Relaxed surfaces of ThHOCl (P-3m1)

Miller indices refer to the conventional cell with roughly a = 3.9 Å, c = 10.2 Å. A slab's termination, or an adsorbate's site, needn't be the most stable one. Unless it was free, the lattice is the bulk crystal's, which may come from another functional.

A (0001) slab (4 Cl, 4 H, 4 O and 4 Th atoms), relaxed in r2SCAN+rVV10:
16
Lattice="3.9121 0 0 -1.9561 3.388 0 0 0 32.9346" pbc="T T F"
Cl 0 2.259 7.615
Th 1.956 1.129 9.548
O 0 0 9.685
H 0 2.259 10.726
H 1.956 1.129 11.902
O 0 0 12.944
Th 0 2.259 13.081
Cl 1.956 1.129 15.01
Cl 0 2.259 17.925
Th 1.956 1.129 19.854
O 0 0 19.991
H 0 2.259 21.032
H 1.956 1.129 22.209
O 0 0 23.25
Th 0 2.259 23.387
Cl 1.956 1.129 25.32

A (0001) slab (6 Cl, 6 H, 6 O and 6 Th atoms), relaxed in r2SCAN+rVV10 with the first 8 atoms held:
24
Lattice="3.9121 0 0 -1.9561 3.388 0 0 0 42.9712" pbc="T T F"
Cl 0 2.259 17.847
Th 1.956 1.129 19.742
O 0 0 19.874
H 0 2.259 20.898
H 1.956 1.129 22.073
O 0 0 23.098
Th 0 2.259 23.229
Cl 1.956 1.129 25.125
Cl 0 2.259 7.542
Th 1.956 1.129 9.475
O 0 0 9.612
H 0 2.259 10.653
H 1.956 1.129 11.83
O 0 0 12.87
Th 0 2.259 13.007
Cl 1.956 1.129 14.938
Cl 0 2.259 28.033
Th 1.956 1.129 29.964
O 0 0 30.101
H 0 2.259 31.141
H 1.956 1.129 32.318
O 0 0 33.359
Th 0 2.259 33.496
Cl 1.956 1.129 35.43
